Relaxed structures from a DFT study of F on Se's site at the coherent twin boundary on (111) in ZnSe (F-43m)

They can include metastable forms and reference structures, such as a clean host or a free molecule. Learned potentials proposed many of the starting structures, and made any amorphous part.

A guest at one site (FSe119Zn120, charge +1), relaxed in r2SCAN:
240
Lattice="12.0207 -6.9402 0 0 13.8803 0 0 0 32.7394" pbc="T T T"
Se 6.01 -3.47 2.436
Se 10.017 -3.47 2.436
Se 0 0 2.437
Se 4.007 0.001 2.436
Se 8.014 0 2.434
Se 2.004 3.47 2.436
Se 6.011 3.47 2.436
Se 10.018 3.47 2.436
Se 0 6.94 2.436
Se 4.007 6.94 2.434
Se 8.014 6.941 2.436
Se 2.003 10.41 2.436
Zn 8.013 -4.626 3.246
Zn 2.004 -1.157 3.244
Zn 6.011 -1.156 3.244
Zn 10.017 -1.156 3.244
Zn 0 2.314 3.244
Zn 4.008 2.314 3.246
Zn 8.014 2.313 3.244
Zn 2.005 5.784 3.244
Zn 6.01 5.784 3.244
Zn 10.017 5.783 3.244
Zn 0 9.253 3.246
Zn 4.007 9.253 3.244
Se 8.012 -4.625 5.708
Se 2.005 -1.157 5.706
Se 6.012 -1.155 5.705
Se 10.016 -1.156 5.705
Se 0 2.315 5.706
Se 4.01 2.315 5.708
Se 8.015 2.312 5.705
Se 2.006 5.784 5.705
Se 6.009 5.785 5.705
Se 10.016 5.783 5.706
Se 0 9.251 5.708
Se 4.007 9.252 5.705
Zn 10.016 -5.782 6.511
Zn 4.012 -2.316 6.51
Zn 8.014 -2.312 6.521
Zn 2.006 1.158 6.511
Zn 6.012 1.157 6.52
Zn 10.017 1.156 6.52
Zn 0 4.632 6.51
Zn 4.008 4.629 6.52
Zn 8.01 4.625 6.51
Zn 2.005 8.096 6.52
Zn 6.009 8.097 6.52
Zn 0 11.565 6.511
Se 10.016 -5.782 8.985
Se 4.022 -2.322 8.982
Se 8.012 -2.31 8.991
Se 2.006 1.158 8.985
Se 6.014 1.157 8.991
Se 10.016 1.154 8.991
Se 0 4.644 8.982
Se 4.009 4.63 8.991
Se 8 4.618 8.982
Se 2.006 8.094 8.991
Se 6.007 8.097 8.991
Se 0 11.565 8.985
Zn 8.008 -4.623 9.79
Zn 2.023 -1.168 9.754
Zn 6.013 -1.151 9.809
Zn 10.012 -1.157 9.809
Zn 0 2.336 9.754
Zn 4.013 2.317 9.79
Zn 8.018 2.309 9.808
Zn 2.009 5.783 9.808
Zn 6.009 5.789 9.809
Zn 9.998 5.773 9.754
Zn 0 9.247 9.79
Zn 4.004 9.249 9.808
Se 2.039 -1.177 12.244
Se 0 2.355 12.244
Se 9.982 5.763 12.244
Se 8 -4.619 12.255
Se 10.014 -1.165 12.273
Se 6.005 -1.15 12.273
Se 4.021 2.322 12.255
Se 8.023 2.314 12.273
Se 2.007 5.775 12.273
Se 6.016 5.791 12.273
Se 0 9.237 12.254
Se 3.999 9.255 12.273
Zn 0 0 12.516
Zn 5.998 -3.463 13.086
Zn 9.984 -3.472 13.088
Zn 4.023 0.03 13.088
Zn 8.014 0 13.095
Zn 10.036 3.441 13.086
Zn 2.038 3.468 13.087
Zn 6.023 3.478 13.086
Zn 0 6.925 13.086
Zn 4.007 6.94 13.095
Zn 7.999 6.971 13.088
Zn 1.985 10.382 13.086
Se 6.023 -3.477 15.538
Se 10.07 -3.548 15.54
Se 3.912 -0.006 15.54
Se 8.013 -0.001 15.548
Se 1.951 3.394 15.539
Se 5.998 3.463 15.538
Se 10.056 3.553 15.538
Se 4.008 6.94 15.548
Se 8.109 6.934 15.54
Se 0 6.955 15.538
Se 1.965 10.493 15.538
F 12.019 -6.931 16.067
Zn 10.129 -5.846 16.422
Zn 4.022 -2.321 16.366
Zn 8.047 -2.341 16.358
Zn 1.896 1.097 16.423
Zn 5.97 1.142 16.358
Zn 10.024 1.197 16.358
Zn 0 4.643 16.365
Zn 3.975 4.6 16.358
Zn 7.999 4.62 16.366
Zn 1.998 8.137 16.358
Zn 6.052 8.082 16.358
Zn 0 11.675 16.425
Se 10.047 -5.8 18.834
Se 4.012 -2.316 18.81
Se 8.026 -2.317 18.802
Se 1.974 1.14 18.835
Se 6.001 1.148 18.802
Se 10.015 1.17 18.802
Se 0 4.633 18.81
Se 3.995 4.623 18.802
Se 8.009 4.624 18.81
Se 2.006 8.11 18.802
Se 6.02 8.088 18.802
Se 0 11.602 18.836
Zn 8.017 -4.628 19.626
Zn 6.019 -1.163 19.634
Zn 10.02 -1.146 19.634
Zn 4.004 2.312 19.626
Zn 8.004 2.31 19.634
Zn 2.001 5.794 19.634
Zn 6.002 5.777 19.634
Zn 0 9.256 19.626
Zn 4.017 9.25 19.634
Zn 2.024 -1.167 19.673
Zn 0 2.336 19.673
Zn 9.997 5.773 19.673
Se 8.019 -4.63 22.071
Se 2.007 -1.159 22.103
Se 6.014 -1.159 22.077
Se 10.018 -1.152 22.077
Se 0 2.318 22.103
Se 4.001 2.31 22.071
Se 8.01 2.312 22.077
Se 2.003 5.788 22.077
Se 6.007 5.781 22.077
Se 10.013 5.781 22.103
Se 0 9.26 22.071
Se 4.011 9.252 22.077
Zn 6.015 -3.472 22.907
Zn 10.012 -3.463 22.916
Zn 0 0 22.922
Zn 4.016 0.002 22.916
Zn 8.014 0 22.911
Zn 2.009 3.478 22.916
Zn 6.006 3.468 22.907
Zn 10.014 3.462 22.916
Zn 0 6.945 22.907
Zn 4.007 6.94 22.911
Zn 8.005 6.942 22.916
Zn 2.007 10.402 22.916
Se 6.012 -3.471 25.359
Se 10.016 -3.468 25.365
Se 0 0 25.37
Se 4.009 0.001 25.365
Se 8.014 0 25.362
Se 2.006 3.472 25.365
Se 6.009 3.47 25.359
Se 10.017 3.468 25.365
Se 0 6.942 25.359
Se 4.007 6.94 25.362
Se 8.012 6.941 25.365
Se 2.004 10.408 25.365
Zn 8.013 -4.626 26.189
Zn 2.006 -1.158 26.187
Zn 6.012 -1.158 26.186
Zn 10.018 -1.154 26.186
Zn 0 2.316 26.187
Zn 4.008 2.314 26.189
Zn 8.012 2.313 26.186
Zn 2.003 5.786 26.186
Zn 6.009 5.782 26.186
Zn 10.015 5.782 26.187
Zn 0 9.252 26.189
Zn 4.009 9.253 26.186
Se 8.014 -4.627 28.636
Se 2.004 -1.157 28.635
Se 6.011 -1.157 28.634
Se 10.018 -1.156 28.635
Se 0 2.314 28.635
Se 4.007 2.314 28.636
Se 8.013 2.314 28.634
Se 2.003 5.785 28.635
Se 6.01 5.783 28.635
Se 10.017 5.783 28.635
Se 0 9.254 28.636
Se 4.008 9.254 28.634
Zn 10.018 -5.783 29.452
Zn 4.008 -2.314 29.453
Zn 8.015 -2.313 29.452
Zn 2.003 1.157 29.452
Zn 6.011 1.156 29.452
Zn 10.017 1.157 29.452
Zn 0 4.628 29.453
Zn 4.006 4.627 29.452
Zn 8.013 4.627 29.453
Zn 2.004 8.098 29.452
Zn 6.011 8.096 29.452
Zn 0 11.568 29.452
Se 10.018 -5.783 31.905
Se 4.007 -2.313 31.906
Se 8.014 -2.313 31.905
Se 2.004 1.157 31.905
Se 6.01 1.157 31.905
Se 10.018 1.157 31.905
Se 0 4.627 31.906
Se 4.007 4.627 31.905
Se 8.014 4.627 31.906
Se 2.004 8.097 31.905
Se 6.011 8.097 31.905
Se 0 11.567 31.905
Zn 6.011 -3.47 32.718
Zn 10.018 -3.47 32.718
Zn 0 0 32.719
Zn 4.007 0 32.718
Zn 8.014 0 32.717
Zn 2.004 3.47 32.718
Zn 6.01 3.47 32.718
Zn 10.018 3.47 32.718
Zn 0 6.941 32.718
Zn 4.007 6.94 32.717
Zn 8.014 6.941 32.718
Zn 2.004 10.411 32.718

A guest at one site (FSe119Zn120, charge +1), relaxed in r2SCAN:
240
Lattice="12.0207 -6.9402 0 0 13.8803 0 0 0 32.7394" pbc="T T T"
Se 10.015 -3.472 2.447
Se 4.003 -0.003 2.446
Se 8.01 -0.004 2.45
Se 12.016 0 2.447
Se 1.999 3.468 2.446
Se 6.005 3.467 2.446
Se 10.014 3.469 2.446
Se 4.002 6.939 2.45
Se 8.011 6.938 2.446
Se 12.017 6.938 2.448
Se 2 10.409 2.447
Se 6.008 10.407 2.447
Zn 12.017 -4.629 3.26
Zn 6.004 -1.161 3.261
Zn 10.015 -1.16 3.262
Zn 4.001 2.31 3.259
Zn 8.01 2.311 3.257
Zn 12.017 2.313 3.26
Zn 1.996 5.781 3.261
Zn 6.006 5.781 3.257
Zn 10.014 5.781 3.261
Zn 4.003 9.254 3.262
Zn 8.012 9.25 3.26
Zn 2 12.722 3.26
Se 12.012 -4.635 5.722
Se 5.995 -1.166 5.722
Se 10.013 -1.166 5.724
Se 3.993 2.305 5.72
Se 8.006 2.309 5.717
Se 12.012 2.311 5.721
Se 1.988 5.775 5.722
Se 6.002 5.779 5.717
Se 10.01 5.779 5.723
Se 8.008 9.247 5.721
Se 3.996 9.254 5.724
Se 1.992 12.72 5.723
Zn 8.003 -2.318 6.53
Zn 1.99 1.149 6.542
Zn 6.001 1.15 6.524
Zn 10.009 1.149 6.529
Zn 3.996 4.622 6.524
Zn 8.006 4.622 6.534
Zn 12.012 4.624 6.539
Zn 1.994 8.09 6.53
Zn 6 8.093 6.529
Zn 10.011 8.091 6.539
Zn 12.011 -2.329 6.551
Zn 3.989 11.566 6.551
Se 7.995 -2.32 8.999
Se 12.006 -2.349 9.028
Se 1.987 1.147 9.019
Se 5.998 1.147 8.992
Se 10.006 1.143 8.998
Se 3.992 4.621 8.992
Se 8.004 4.621 9.006
Se 12.008 4.619 9.014
Se 1.989 8.084 8.999
Se 5.993 8.094 8.998
Se 10.004 8.09 9.014
Se 3.969 11.572 9.028
Zn 5.992 -1.163 9.806
Zn 10.003 -1.171 9.807
Zn 4 2.309 9.793
Zn 8.001 2.301 9.797
Zn 12.007 2.299 9.807
Zn 1.988 5.771 9.806
Zn 5.993 5.778 9.797
Zn 10.008 5.778 9.812
Zn 3.987 9.248 9.807
Zn 7.994 9.249 9.807
Zn 12.006 -4.663 9.858
Zn 1.965 12.729 9.859
Se 5.988 -1.164 12.27
Se 10.005 -1.172 12.27
Se 4.006 2.313 12.258
Se 7.991 2.291 12.26
Se 12.01 2.301 12.269
Se 1.986 5.767 12.27
Se 5.979 5.775 12.26
Se 9.973 5.758 12.292
Se 3.987 9.25 12.271
Se 7.998 9.25 12.269
Se 12.005 -4.689 12.357
Se 1.942 12.742 12.358
Zn 9.999 -3.475 13.081
Zn 3.994 0.012 13.055
Zn 7.999 -0.018 13.08
Zn 12.005 -0.012 13.078
Zn 9.991 3.431 13.06
Zn 2.007 3.453 13.055
Zn 6.008 3.469 13.081
Zn 3.984 6.936 13.08
Zn 7.966 6.937 13.061
Zn 1.99 10.397 13.081
Zn 5.992 10.403 13.078
Zn 11.921 6.883 13.17
F 11.576 6.684 15.376
Se 10.074 -3.554 15.536
Se 6.022 -3.462 15.536
Se 4.057 -0.017 15.527
Se 8.058 -0.027 15.537
Se 2.014 3.522 15.527
Se 5.998 3.463 15.54
Se 9.991 3.485 15.515
Se 0.013 6.946 15.536
Se 8.014 6.911 15.515
Se 4.005 6.992 15.537
Se 1.959 10.501 15.536
Zn 11.936 4.709 16.279
Zn 10.049 7.98 16.277
Zn 8.055 -2.355 16.36
Zn 12.007 -2.296 16.385
Zn 6.082 1.147 16.368
Zn 10.042 1.166 16.364
Zn 7.988 4.612 16.369
Zn 4.035 4.693 16.368
Zn 6.031 8.113 16.364
Zn 1.989 8.153 16.36
Zn 4.016 11.547 16.386
Zn 2.485 1.435 16.55
Se 10.09 -5.808 18.726
Se 0.015 11.642 18.728
Se 4.042 -2.31 18.819
Se 8.053 -2.311 18.803
Se 6.037 1.163 18.814
Se 10.039 1.184 18.807
Se 4.025 4.646 18.814
Se 8.03 4.636 18.812
Se 0.021 4.655 18.819
Se 2.025 8.129 18.803
Se 6.045 8.102 18.807
Se 2.03 1.172 18.858
Zn 8.07 -4.635 19.594
Zn 2.039 -1.177 19.633
Zn 6.051 -1.153 19.64
Zn 10.036 -1.127 19.643
Zn 8.036 2.328 19.646
Zn 0 2.353 19.633
Zn 2.027 5.816 19.64
Zn 6.034 5.795 19.646
Zn 10.031 5.792 19.64
Zn 0.021 9.305 19.595
Zn 4.042 9.254 19.643
Zn 4.062 2.345 19.674
Se 8.053 -4.625 22.047
Se 0.021 9.286 22.047
Se 6.036 -1.151 22.081
Se 2.02 -1.146 22.071
Se 10.037 -1.139 22.083
Se 0.018 2.323 22.071
Se 4.03 2.326 22.101
Se 8.033 2.325 22.087
Se 2.021 5.802 22.081
Se 6.03 5.794 22.087
Se 10.037 5.795 22.074
Se 4.032 9.261 22.083
Zn 6.046 -3.47 22.899
Zn 10.036 -3.456 22.909
Zn 0.017 0.01 22.91
Zn 4.029 0.002 22.911
Zn 8.033 0.012 22.92
Zn 2.017 3.488 22.911
Zn 6.037 3.485 22.927
Zn 10.039 3.481 22.911
Zn 0.018 6.971 22.899
Zn 4.027 6.95 22.92
Zn 8.034 6.953 22.911
Zn 2.025 10.419 22.91
Se 6.031 -3.466 25.353
Se 10.032 -3.461 25.359
Se 0.015 0.009 25.36
Se 4.021 0.005 25.362
Se 8.028 0.009 25.368
Se 2.015 3.479 25.362
Se 6.026 3.479 25.374
Se 10.033 3.479 25.361
Se 4.021 6.947 25.368
Se 8.03 6.949 25.361
Se 0.014 6.955 25.353
Se 2.019 10.418 25.359
Zn 8.03 -4.619 26.191
Zn 2.017 -1.15 26.189
Zn 6.025 -1.154 26.188
Zn 10.034 -1.146 26.186
Zn 0.013 2.322 26.189
Zn 4.019 2.32 26.19
Zn 8.031 2.322 26.194
Zn 2.013 5.794 26.188
Zn 6.026 5.794 26.194
Zn 10.032 5.792 26.189
Zn 0.015 9.263 26.191
Zn 4.025 9.263 26.186
Se 8.023 -4.622 28.638
Se 2.011 -1.152 28.637
Se 6.018 -1.153 28.636
Se 10.027 -1.152 28.635
Se 0.008 2.318 28.637
Se 4.014 2.318 28.638
Se 8.024 2.318 28.641
Se 2.011 5.789 28.636
Se 6.019 5.789 28.641
Se 10.026 5.788 28.637
Se 0.009 9.259 28.638
Se 4.016 9.259 28.635
Zn 10.025 -5.779 29.459
Zn 4.015 -2.309 29.459
Zn 8.023 -2.308 29.458
Zn 2.011 1.161 29.459
Zn 6.018 1.16 29.458
Zn 10.026 1.16 29.46
Zn 0.008 4.631 29.459
Zn 4.014 4.632 29.458
Zn 8.022 4.632 29.461
Zn 2.013 8.102 29.458
Zn 6.018 8.103 29.46
Zn 0.008 11.572 29.459
Se 10.02 -5.782 31.912
Se 4.01 -2.312 31.912
Se 8.017 -2.312 31.911
Se 2.006 1.158 31.912
Se 6.013 1.157 31.912
Se 10.019 1.158 31.913
Se 0.002 4.629 31.912
Se 4.009 4.629 31.912
Se 8.016 4.628 31.913
Se 2.006 8.099 31.911
Se 6.012 8.098 31.913
Se 0.003 11.569 31.912
Zn 6.013 -3.469 32.729
Zn 10.019 -3.469 32.729
Zn 0.002 0.001 32.729
Zn 4.009 0.001 32.728
Zn 8.016 0 32.731
Zn 2.005 3.471 32.728
Zn 6.011 3.471 32.728
Zn 10.019 3.471 32.729
Zn 0.002 6.942 32.729
Zn 4.008 6.942 32.731
Zn 8.016 6.941 32.729
Zn 2.006 10.412 32.729

A guest at one site (FSe119Zn120, charge +1), relaxed in r2SCAN:
240
Lattice="12.0207 -6.9402 0 0 13.8803 0 0 0 32.7394" pbc="T T T"
Se 10.018 -3.48 2.443
Se 4.007 -0.01 2.443
Se 8.017 -0.011 2.446
Se 2.003 3.46 2.443
Se 6.01 3.459 2.443
Se 10.018 3.461 2.443
Se 0 6.931 2.444
Se 4.005 6.929 2.446
Se 8.014 6.93 2.443
Se 2.004 10.402 2.443
Se 6.012 10.399 2.443
Se 0 13.871 2.444
Zn 6.011 -1.168 3.253
Zn 10.021 -1.169 3.26
Zn 0 2.303 3.256
Zn 4.005 2.302 3.256
Zn 8.014 2.303 3.254
Zn 2.001 5.771 3.26
Zn 6.01 5.772 3.253
Zn 10.017 5.774 3.256
Zn 0 9.245 3.255
Zn 4.007 9.243 3.254
Zn 8.016 9.242 3.256
Zn 2.004 12.714 3.256
Se 6.009 -1.175 5.712
Se 10.025 -1.178 5.721
Se 0 2.294 5.717
Se 4.003 2.296 5.715
Se 8.015 2.297 5.714
Se 1.997 5.762 5.721
Se 6.012 5.765 5.712
Se 10.018 5.769 5.717
Se 0 9.239 5.714
Se 4.006 9.238 5.714
Se 8.018 9.236 5.715
Se 2.003 12.709 5.717
Zn 8.015 -2.329 6.524
Zn 2 1.14 6.536
Zn 6.01 1.139 6.52
Zn 10.019 1.138 6.525
Zn 4.007 4.611 6.524
Zn 8.016 4.611 6.529
Zn 2.003 8.078 6.525
Zn 6.012 8.08 6.52
Zn 10.021 8.08 6.536
Zn 0 11.551 6.53
Zn 4.005 11.551 6.529
Zn 0 4.597 6.552
Se 8.013 -2.332 8.992
Se 2.001 1.135 9.01
Se 6.009 1.134 8.987
Se 10.02 1.129 8.994
Se 0 4.57 9.03
Se 4.008 4.608 8.992
Se 8.021 4.607 9
Se 2.001 8.069 8.994
Se 6.012 8.075 8.987
Se 10.021 8.075 9.01
Se 0 11.544 9.001
Se 4 11.548 9
Zn 6.008 -1.178 9.796
Zn 10.021 -1.184 9.802
Zn 4.011 2.295 9.792
Zn 8.014 2.288 9.79
Zn 2 5.756 9.802
Zn 6.013 5.762 9.796
Zn 10.025 5.764 9.814
Zn 0 9.228 9.802
Zn 4.007 9.229 9.79
Zn 8.01 9.235 9.792
Zn 1.996 12.704 9.814
Zn 0 2.255 9.874
Se 6.01 -1.178 12.261
Se 10.023 -1.19 12.267
Se 4.013 2.302 12.258
Se 8.004 2.279 12.251
Se 1.998 5.75 12.267
Se 6.011 5.762 12.261
Se 10.01 5.751 12.288
Se 0 9.231 12.263
Se 4.017 9.219 12.252
Se 8.008 9.242 12.259
Se 2.011 12.691 12.288
Se 0 2.196 12.37
Zn 10.021 -3.507 13.048
Zn 4.012 -0.006 13.039
Zn 2 3.433 13.048
Zn 8.009 6.934 13.039
Zn 8.017 -0.029 13.067
Zn 9.998 3.428 13.056
Zn 6.02 3.453 13.073
Zn 0 6.92 13.07
Zn 4.004 6.911 13.067
Zn 2.023 10.368 13.056
Zn 6.001 10.394 13.073
Zn 0 13.732 13.187
F 0 13.358 15.171
Se 6.019 -3.465 15.535
Se 10.028 -3.434 15.525
Se 4.038 -0.025 15.516
Se 8.031 0.019 15.528
Se 1.993 3.506 15.525
Se 6.002 3.475 15.534
Se 10.009 3.49 15.511
Se 0 6.948 15.532
Se 7.983 6.915 15.516
Se 3.99 6.959 15.528
Se 2.012 10.43 15.511
Zn 0 11.628 16.195
Zn 7.999 -2.274 16.365
Zn 6.043 1.166 16.361
Zn 10.032 1.181 16.359
Zn 8.009 4.601 16.379
Zn 0 4.664 16.403
Zn 4.022 4.666 16.365
Zn 1.989 8.121 16.359
Zn 5.978 8.106 16.361
Zn 4.012 11.541 16.379
Zn 2.419 1.391 16.521
Zn 9.602 8.331 16.521
Se 0 11.645 18.678
Se 10.027 -5.769 18.846
Se 4.016 -2.301 18.815
Se 8.018 -2.292 18.812
Se 1.993 1.171 18.846
Se 6.006 1.172 18.809
Se 10.018 1.192 18.803
Se 4.003 4.648 18.812
Se 8.005 4.639 18.815
Se 0 4.674 18.829
Se 2.003 8.132 18.803
Se 6.015 8.112 18.809
Zn 6.014 -1.138 19.646
Zn 10.007 -1.112 19.648
Zn 8.01 2.326 19.644
Zn 2.014 5.828 19.648
Zn 6.007 5.803 19.646
Zn 10.02 5.762 19.626
Zn 0 9.326 19.58
Zn 4.011 9.266 19.644
Zn 2.001 12.702 19.626
Zn 7.995 -4.595 19.667
Zn 4.026 2.346 19.667
Zn 0 2.384 19.651
Se 0 9.293 22.037
Se 8.015 -4.608 22.096
Se 1.999 -1.142 22.066
Se 6.011 -1.141 22.086
Se 10.016 -1.132 22.086
Se 0 2.331 22.084
Se 4.006 2.332 22.096
Se 8.013 2.329 22.084
Se 2.004 5.808 22.086
Se 6.01 5.799 22.086
Se 10.021 5.798 22.066
Se 4.008 9.269 22.084
Zn 6.005 -3.453 22.923
Zn 10.02 -3.444 22.92
Zn 0 0.011 22.911
Zn 4.004 0.01 22.912
Zn 8.011 0.019 22.923
Zn 2.001 3.496 22.92
Zn 6.015 3.488 22.923
Zn 10.021 3.485 22.909
Zn 0 6.981 22.897
Zn 4.01 6.959 22.923
Zn 8.016 6.95 22.912
Zn 2 10.425 22.908
Se 6.01 -3.459 25.37
Se 10.019 -3.457 25.367
Se 0 0.011 25.359
Se 4.004 0.01 25.362
Se 8.012 0.011 25.37
Se 2.002 3.484 25.367
Se 6.011 3.481 25.37
Se 10.018 3.481 25.358
Se 8.017 6.95 25.362
Se 0 6.959 25.351
Se 4.008 6.952 25.37
Se 2.002 10.421 25.358
Zn 8.015 -4.617 26.192
Zn 2.002 -1.148 26.19
Zn 6.008 -1.145 26.194
Zn 10.021 -1.141 26.188
Zn 0 2.323 26.192
Zn 4.006 2.323 26.192
Zn 8.016 2.325 26.192
Zn 2 5.799 26.188
Zn 6.013 5.795 26.194
Zn 10.019 5.792 26.19
Zn 0 9.266 26.19
Zn 4.005 9.265 26.192
Se 8.014 -4.623 28.638
Se 2.003 -1.153 28.636
Se 6.01 -1.152 28.64
Se 10.019 -1.151 28.636
Se 0 2.317 28.638
Se 4.007 2.317 28.638
Se 8.015 2.318 28.639
Se 2.002 5.789 28.636
Se 6.011 5.788 28.64
Se 10.018 5.787 28.636
Se 0 9.258 28.637
Se 4.006 9.259 28.639
Zn 10.017 -5.78 29.459
Zn 4.006 -2.309 29.459
Zn 8.015 -2.309 29.457
Zn 2.004 1.16 29.459
Zn 6.011 1.161 29.459
Zn 10.018 1.161 29.459
Zn 0 4.63 29.458
Zn 4.006 4.631 29.457
Zn 8.015 4.631 29.459
Zn 2.003 8.101 29.459
Zn 6.01 8.102 29.459
Zn 0 11.571 29.458
Se 8.015 -2.316 31.909
Se 2.004 1.154 31.91
Se 6.012 1.153 31.911
Se 10.018 1.154 31.911
Se 0 4.624 31.91
Se 4.006 4.624 31.909
Se 8.014 4.624 31.911
Se 2.003 8.094 31.911
Se 6.01 8.094 31.911
Se 10.017 8.094 31.91
Se 0 11.564 31.91
Se 4.007 11.564 31.911
Zn 10.018 -3.473 32.727
Zn 4.007 -0.003 32.726
Zn 8.015 -0.004 32.729
Zn 2.003 3.467 32.727
Zn 6.01 3.467 32.726
Zn 10.018 3.467 32.727
Zn 0 6.937 32.728
Zn 4.006 6.936 32.729
Zn 8.014 6.937 32.726
Zn 2.004 10.407 32.727
Zn 6.011 10.407 32.726
Zn 0 13.877 32.727
